Relaxed structures from a DFT study of In on P's site at the P core of the perfect 60° dislocation in InP (F-43m)

They can include metastable forms and reference structures, such as a clean host or a free molecule. Learned potentials proposed many of the starting structures, and made any amorphous part.

The defect in the dipole's cell (In289P287, charge -1, net moment 1 μB), relaxed in r2SCAN:
576
Lattice="19.6787 -20.5315 -0.9592 23.5939 20.5315 0.4259 0 0 16.707" pbc="T T T"
P 25.753 -0.471 -0.326
P 23.929 -3.846 -0.039
In 19.036 -2.978 -0.029
In 26.343 -2.984 -0.04
P 21.707 -7.257 0.138
P 29.09 -7.176 0.148
In 24.113 -6.404 0.105
P 16.687 -3.873 0.086
P 31.584 -3.559 0.089
P 21.53 -17.535 0.198
In 23.989 -16.667 0.196
P 24.145 -14.094 0.22
In 26.581 -13.236 0.228
P 26.641 -10.652 0.198
In 21.776 -9.819 0.204
In 29.077 -9.785 0.225
In 16.89 -6.419 0.224
In 31.52 -6.207 0.196
P 11.312 -0.768 0.203
In 16.812 -16.693 0.256
P 16.954 -14.137 0.327
In 19.347 -13.248 0.255
P 19.378 -10.689 0.261
In 14.614 -9.859 0.396
P 14.536 -7.325 0.421
In 12.014 -3.254 0.401
In 34.218 -2.88 0.396
P 12.241 -10.735 0.524
In 9.829 -6.787 0.559
P 42.164 -0.473 0.566
In 37.501 0.417 0.581
P 7.392 -7.393 0.732
P 9.78 -4.328 0.666
P 35.04 -0.418 0.654
P 38.011 2.942 0.756
In 5.319 -2.973 0.904
In 33.444 4.044 0.938
In 35.857 7.278 0.881
P 33.44 6.553 0.999
P 5.829 -0.449 1.073
In 1.34 0.463 1.097
P 9.18 2.955 1.147
P 31.078 3.204 1.126
In 31 10.63 1.09
In 28.649 7.334 1.192
P 28.597 9.854 1.206
In 8.217 0.482 1.263
In 11.761 3.644 1.319
P 11.771 6.281 1.278
P 26.301 6.404 1.312
In 14.19 7.225 1.34
P 14.208 9.838 1.266
P 21.482 9.805 1.342
In 16.647 10.677 1.329
In 23.88 10.682 1.305
P 23.939 13.238 1.334
P 16.726 13.257 1.324
In 26.33 14.14 1.284
In 26.451 3.859 1.373
P 19.115 6.386 1.394
In 21.52 7.245 1.378
In 19.173 14.091 1.36
P 19.406 16.651 1.418
P 26.507 16.688 1.369
In 21.862 17.544 1.423
P 16.858 2.956 1.472
P 24.103 2.952 1.486
In 19.268 3.822 1.493
P 14.873 -0.527 1.637
P 29.311 -0.424 1.716
In 17.247 0.404 1.692
In 24.521 0.42 1.729
P 22.154 -0.467 1.75
In 31.461 0.805 1.85
In 22.658 -2.991 2.025
P 20.273 -3.852 2.072
P 27.678 -3.798 2.083
In 30.124 -2.881 2.115
P 25.37 -7.237 2.205
In 20.48 -6.405 2.221
In 27.794 -6.371 2.22
In 15.457 -3.012 2.154
P 17.949 -17.574 2.335
In 20.367 -16.665 2.294
P 20.529 -14.104 2.338
In 22.945 -13.234 2.308
P 22.992 -10.667 2.293
P 30.279 -10.696 2.329
In 25.411 -9.809 2.281
P 18.101 -7.28 2.305
P 32.732 -7.148 2.309
In 15.802 -13.253 2.426
In 18.184 -9.829 2.353
In 35.206 -6.382 2.45
P 15.806 -10.713 2.466
In 13.329 -6.478 2.518
P 13.167 -3.946 2.546
P 35.4 -3.81 2.492
In 11.048 -9.933 2.635
In 37.918 -2.993 2.551
In 10.219 -0.842 2.608
P 10.995 -7.425 2.698
In 8.802 -3.212 2.723
P 38.601 -0.495 2.666
In 41.044 0.425 2.659
In 6.287 -6.473 2.837
In 34.035 0.646 2.786
P 6.405 -3.95 2.931
In 36.94 3.891 2.859
P 34.549 3.135 3.005
P 37.013 6.422 2.953
In 32.253 7.354 3.105
P 2.457 -0.432 3.19
P 5.509 2.987 3.239
In 29.922 4.046 3.223
P 32.215 9.868 3.169
In 4.934 0.447 3.263
In 8.014 3.84 3.252
P 8.105 6.421 3.286
P 29.857 6.558 3.27
In 10.569 7.223 3.348
In 27.439 10.715 3.307
In 13.008 10.766 3.339
P 13.161 2.894 3.433
P 15.465 6.397 3.444
In 25.114 7.269 3.404
P 17.868 9.82 3.424
P 25.062 9.819 3.387
In 20.289 10.669 3.432
P 20.366 13.232 3.445
P 27.476 13.248 3.352
In 22.782 14.111 3.433
P 27.646 3.003 3.468
In 15.58 3.816 3.528
P 22.733 6.39 3.471
In 17.889 7.247 3.474
P 23.011 16.667 3.504
In 25.431 17.587 3.484
P 20.518 2.965 3.601
In 22.9 3.836 3.563
In 13.699 0.355 3.715
P 18.543 -0.453 3.815
In 20.919 0.423 3.805
In 28.083 0.489 3.767
P 25.752 -0.468 3.851
P 23.929 -3.844 4.137
In 19.04 -2.976 4.139
In 26.343 -2.982 4.136
P 16.696 -3.884 4.243
P 21.707 -7.257 4.314
P 29.09 -7.175 4.327
In 24.112 -6.403 4.282
P 31.583 -3.558 4.266
P 21.536 -17.534 4.374
In 16.811 -16.69 4.432
In 23.997 -16.659 4.362
P 24.145 -14.089 4.396
In 19.346 -13.245 4.431
In 26.585 -13.24 4.414
P 19.378 -10.687 4.436
P 26.643 -10.655 4.378
In 21.776 -9.818 4.38
In 29.077 -9.783 4.407
In 16.896 -6.426 4.393
In 31.519 -6.206 4.375
P 16.954 -14.135 4.503
In 14.619 -9.864 4.563
P 14.543 -7.333 4.575
In 34.218 -2.88 4.572
P 12.246 -10.735 4.703
In 12.042 -3.116 4.715
P 11.6 -0.61 4.685
P 42.165 -0.469 4.744
In 9.812 -6.59 4.802
P 35.04 -0.419 4.831
In 37.5 0.419 4.758
P 7.406 -7.337 4.923
P 9.746 -4.097 4.91
P 38.01 2.944 4.933
In 5.419 -2.931 5.032
In 33.442 4.046 5.116
In 35.856 7.279 5.057
P 6.306 -0.496 5.195
In 9.047 0.463 5.168
P 33.439 6.556 5.177
In 1.34 0.461 5.277
P 9.31 3.019 5.348
P 31.076 3.208 5.304
In 31.018 10.677 5.273
In 28.658 7.356 5.371
P 14.219 9.858 5.445
P 28.616 9.879 5.386
In 11.856 3.711 5.493
P 11.8 6.33 5.453
P 26.311 6.417 5.49
In 14.215 7.253 5.517
P 21.491 9.816 5.52
In 16.658 10.689 5.507
In 23.89 10.692 5.482
P 23.96 13.249 5.509
P 16.732 13.266 5.502
In 19.179 14.097 5.537
In 26.356 14.152 5.452
P 26.591 16.697 5.531
In 26.456 3.87 5.551
P 19.124 6.401 5.573
In 21.529 7.256 5.557
P 19.412 16.655 5.596
In 21.869 17.546 5.601
P 16.876 2.97 5.652
P 24.109 2.959 5.664
In 19.28 3.839 5.671
P 15.035 -0.531 5.818
P 22.158 -0.459 5.932
P 29.309 -0.422 5.893
In 17.354 0.433 5.904
In 24.526 0.426 5.908
In 31.458 0.808 6.023
P 20.275 -3.849 6.244
In 22.659 -2.985 6.2
P 27.677 -3.797 6.26
In 15.516 -3.02 6.333
In 30.123 -2.88 6.292
P 25.37 -7.236 6.382
In 20.481 -6.401 6.395
In 27.793 -6.369 6.398
P 17.949 -17.573 6.509
In 20.367 -16.661 6.462
P 20.528 -14.101 6.513
In 22.944 -13.233 6.484
P 22.992 -10.666 6.469
P 30.278 -10.701 6.51
In 18.185 -9.828 6.529
In 25.411 -9.809 6.459
P 18.103 -7.279 6.481
P 32.731 -7.149 6.487
In 15.801 -13.251 6.6
P 15.807 -10.71 6.64
In 35.206 -6.382 6.627
In 13.368 -6.526 6.694
P 13.249 -4.01 6.732
P 35.399 -3.811 6.669
In 37.917 -2.995 6.726
In 11.045 -9.919 6.801
P 38.6 -0.496 6.841
In 41.041 0.426 6.834
P 11.008 -7.409 6.863
In 6.283 -6.44 7.029
In 8.761 -3.15 7.05
In 34.032 0.647 6.96
In 36.939 3.893 7.035
P 6.365 -3.905 7.143
P 37.013 6.424 7.128
P 34.548 3.135 7.181
P 2.562 -0.438 7.31
In 5.091 0.411 7.272
In 32.254 7.362 7.282
P 32.217 9.876 7.346
P 5.526 2.973 7.389
In 8.019 3.802 7.442
In 29.922 4.051 7.402
P 29.859 6.564 7.448
P 9.529 -0.703 7.453
P 8.116 6.393 7.46
In 10.573 7.215 7.531
In 27.446 10.729 7.485
In 13.007 10.764 7.519
P 27.479 13.265 7.537
P 13.154 2.861 7.604
P 27.647 3.007 7.646
P 15.461 6.381 7.62
P 22.739 6.397 7.649
In 25.12 7.277 7.582
P 17.868 9.816 7.601
P 25.069 9.828 7.565
In 20.289 10.67 7.609
P 20.373 13.234 7.62
In 22.791 14.115 7.604
In 25.473 17.592 7.625
In 13.565 0.276 7.713
In 15.57 3.792 7.709
In 22.904 3.843 7.741
In 17.883 7.242 7.653
P 23.041 16.671 7.669
P 20.523 2.971 7.78
In 28.084 0.492 7.945
P 18.581 -0.453 8.027
P 25.752 -0.464 8.032
In 20.945 0.432 8.004
P 23.929 -3.839 8.314
In 19.063 -2.979 8.325
In 26.344 -2.979 8.314
P 16.721 -3.886 8.437
P 31.581 -3.56 8.443
P 21.54 -17.539 8.536
In 24 -16.678 8.518
P 21.707 -7.253 8.489
P 29.088 -7.179 8.504
In 24.112 -6.397 8.457
In 16.811 -16.69 8.604
P 24.148 -14.103 8.563
In 26.588 -13.253 8.581
In 19.345 -13.243 8.606
P 19.379 -10.685 8.612
P 26.642 -10.664 8.552
In 21.776 -9.814 8.554
In 29.075 -9.788 8.585
In 16.908 -6.427 8.577
In 31.517 -6.209 8.552
P 11.406 -0.665 8.611
P 16.955 -14.136 8.675
In 14.626 -9.875 8.747
In 34.214 -2.881 8.749
P 14.561 -7.347 8.768
In 12.06 -3.115 8.809
P 12.245 -10.728 8.87
P 42.199 -0.472 8.896
In 37.493 0.416 8.93
In 9.82 -6.617 8.968
P 35.034 -0.419 9.006
P 7.407 -7.336 9.1
P 9.784 -4.125 9.112
P 38.013 2.938 9.104
In 35.855 7.285 9.23
In 5.361 -2.939 9.257
In 33.444 4.047 9.292
In 1.393 0.451 9.394
P 33.44 6.557 9.352
In 31.016 10.678 9.45
P 6.074 -0.455 9.46
In 8.594 0.399 9.533
P 9.23 2.912 9.548
P 31.078 3.207 9.48
In 28.658 7.357 9.549
P 11.778 6.269 9.629
P 14.21 9.835 9.62
P 28.615 9.881 9.563
In 26.344 14.153 9.637
In 11.803 3.625 9.663
In 26.455 3.871 9.729
P 26.311 6.418 9.668
In 14.193 7.221 9.69
In 21.523 7.25 9.734
P 21.487 9.811 9.698
In 16.648 10.677 9.683
In 23.886 10.689 9.659
P 23.951 13.246 9.689
P 16.73 13.257 9.676
In 19.178 14.093 9.71
P 26.545 16.701 9.724
P 16.86 2.959 9.831
P 24.108 2.96 9.843
In 19.268 3.826 9.848
P 19.118 6.39 9.75
P 19.418 16.652 9.765
In 21.879 17.546 9.759
P 14.918 -0.546 9.921
In 17.262 0.41 10.048
P 22.165 -0.46 10.128
P 29.31 -0.422 10.071
In 24.53 0.428 10.094
In 31.46 0.807 10.205
P 20.285 -3.85 10.433
P 27.677 -3.797 10.437
In 22.667 -2.986 10.384
In 15.495 -3.007 10.498
In 30.123 -2.88 10.469
In 20.367 -16.666 10.629
In 22.942 -13.236 10.648
P 22.989 -10.667 10.642
In 25.406 -9.804 10.626
P 25.367 -7.233 10.555
In 20.488 -6.403 10.577
In 27.792 -6.369 10.574
P 17.949 -17.576 10.68
P 20.526 -14.105 10.685
P 30.276 -10.717 10.684
In 18.191 -9.83 10.709
P 18.111 -7.28 10.665
P 32.729 -7.157 10.662
In 15.808 -13.262 10.779
P 15.817 -10.723 10.818
In 35.204 -6.387 10.801
P 35.4 -3.815 10.841
In 13.358 -6.504 10.859
P 13.22 -3.984 10.875
In 37.919 -2.996 10.895
In 11.047 -9.925 10.973
P 11.008 -7.414 11.037
P 38.604 -0.498 11.006
In 41.048 0.423 10.981
In 34.035 0.645 11.14
In 6.282 -6.448 11.208
In 8.769 -3.182 11.241
In 36.944 3.883 11.206
P 6.367 -3.913 11.331
P 37.019 6.412 11.293
P 34.551 3.133 11.355
P 2.461 -0.432 11.512
In 4.928 0.461 11.531
In 32.255 7.359 11.457
P 32.218 9.874 11.52
P 5.487 2.993 11.583
In 7.994 3.799 11.628
In 29.923 4.049 11.577
P 8.105 6.387 11.638
P 29.859 6.562 11.624
P 9.514 -0.741 11.662
In 10.567 7.194 11.703
P 25.065 9.824 11.742
In 27.442 10.726 11.663
In 13.003 10.753 11.694
P 27.476 13.263 11.714
P 13.133 2.842 11.784
P 27.648 3.005 11.822
P 15.449 6.372 11.797
P 22.732 6.39 11.826
In 17.873 7.232 11.828
In 25.114 7.273 11.758
P 17.86 9.807 11.777
In 20.281 10.662 11.785
P 20.361 13.226 11.797
In 22.777 14.109 11.783
P 23.006 16.665 11.85
In 25.425 17.588 11.818
In 13.553 0.262 11.891
In 15.548 3.786 11.883
In 22.895 3.835 11.918
P 20.511 2.965 11.958
In 28.087 0.491 12.124
P 18.518 -0.456 12.185
P 25.757 -0.467 12.212
In 20.898 0.423 12.174
P 23.932 -3.843 12.497
In 19.045 -2.975 12.497
In 26.346 -2.982 12.493
In 24.113 -6.403 12.637
P 16.702 -3.877 12.606
P 31.585 -3.561 12.618
P 21.521 -17.534 12.717
In 23.974 -16.647 12.707
P 24.137 -14.08 12.741
In 26.576 -13.227 12.745
P 26.638 -10.645 12.721
In 21.777 -9.821 12.734
P 21.709 -7.259 12.672
P 29.09 -7.179 12.678
In 31.519 -6.209 12.726
In 16.815 -16.696 12.783
In 19.348 -13.249 12.785
P 19.378 -10.69 12.794
In 29.077 -9.788 12.756
In 16.904 -6.421 12.75
P 11.402 -0.661 12.813
P 16.956 -14.14 12.86
In 14.629 -9.879 12.915
P 14.56 -7.35 12.923
In 34.221 -2.882 12.923
P 12.258 -10.761 13.023
In 12.05 -3.117 12.975
In 9.819 -6.637 13.147
P 42.137 -0.473 13.077
In 37.511 0.415 13.105
P 35.048 -0.421 13.181
P 7.404 -7.348 13.276
P 9.787 -4.146 13.3
P 38.014 2.941 13.284
In 5.335 -2.939 13.432
In 35.863 7.257 13.395
In 33.443 4.04 13.466
P 33.442 6.549 13.525
P 6.022 -0.453 13.636
In 1.299 0.468 13.583
In 31.015 10.666 13.626
In 8.56 0.364 13.726
P 9.204 2.888 13.724
P 31.078 3.2 13.654
In 28.655 7.351 13.724
P 28.612 9.875 13.739
In 11.773 3.605 13.836
P 11.769 6.254 13.808
P 26.307 6.412 13.843
P 14.204 9.826 13.798
In 23.879 10.684 13.835
In 26.335 14.146 13.814
In 26.453 3.865 13.904
P 19.109 6.382 13.926
In 14.183 7.211 13.867
In 21.515 7.243 13.91
P 21.48 9.804 13.873
In 16.642 10.67 13.859
P 23.942 13.241 13.864
P 16.722 13.251 13.854
In 19.168 14.087 13.888
P 19.398 16.647 13.944
P 26.526 16.695 13.898
In 21.852 17.541 13.943
P 16.842 2.952 14.007
P 24.105 2.955 14.017
In 19.254 3.817 14.026
P 14.854 -0.542 14.151
P 29.315 -0.425 14.247
In 17.221 0.399 14.23
P 22.148 -0.465 14.29
In 24.517 0.421 14.264
In 31.466 0.802 14.376
P 20.269 -3.85 14.607
P 27.68 -3.799 14.614
In 22.655 -2.99 14.559
In 30.127 -2.882 14.645
P 25.371 -7.236 14.735
In 27.795 -6.371 14.75
In 15.496 -3.003 14.679
In 20.366 -16.668 14.819
In 22.944 -13.236 14.839
P 22.992 -10.668 14.824
In 25.409 -9.808 14.809
P 18.099 -7.276 14.843
P 32.729 -7.154 14.839
In 20.48 -6.403 14.754
P 17.949 -17.577 14.865
P 20.529 -14.107 14.868
P 30.276 -10.71 14.859
In 18.183 -9.827 14.886
In 15.802 -13.252 14.958
P 15.804 -10.71 15.003
In 13.367 -6.537 15.024
In 35.203 -6.386 14.979
P 13.233 -4.016 15.017
P 35.398 -3.814 15.022
In 11.059 -9.994 15.127
In 37.914 -2.996 15.08
P 11.038 -7.496 15.167
P 38.601 -0.498 15.195
In 41.043 0.423 15.187
In 34.042 0.645 15.311
In 6.273 -6.467 15.382
In 8.734 -3.212 15.415
In 36.943 3.89 15.388
P 6.334 -3.933 15.498
P 34.551 3.135 15.533
P 37.013 6.422 15.481
In 32.25 7.341 15.63
P 2.393 -0.429 15.675
In 4.831 0.488 15.662
P 32.216 9.852 15.692
P 5.475 3.003 15.753
In 7.978 3.851 15.776
In 29.921 4.039 15.752
P 8.093 6.429 15.797
P 29.854 6.55 15.799
In 27.435 10.717 15.837
P 9.326 -0.739 15.924
In 10.563 7.204 15.874
In 25.111 7.268 15.933
P 25.059 9.818 15.917
In 13.004 10.757 15.869
P 27.465 13.253 15.89
P 13.111 2.854 15.977
P 27.644 2.999 15.997
P 15.444 6.368 15.975
P 22.73 6.386 16
In 17.87 7.228 16.005
P 17.857 9.803 15.954
In 20.278 10.659 15.962
P 20.356 13.223 15.974
In 22.771 14.106 15.96
P 22.993 16.662 16.027
In 25.409 17.583 15.995
P 20.511 2.961 16.13
In 15.546 3.782 16.066
In 22.895 3.832 16.092
In 13.548 0.306 16.173
P 18.519 -0.459 16.35
In 20.899 0.419 16.343
In 28.084 0.486 16.296
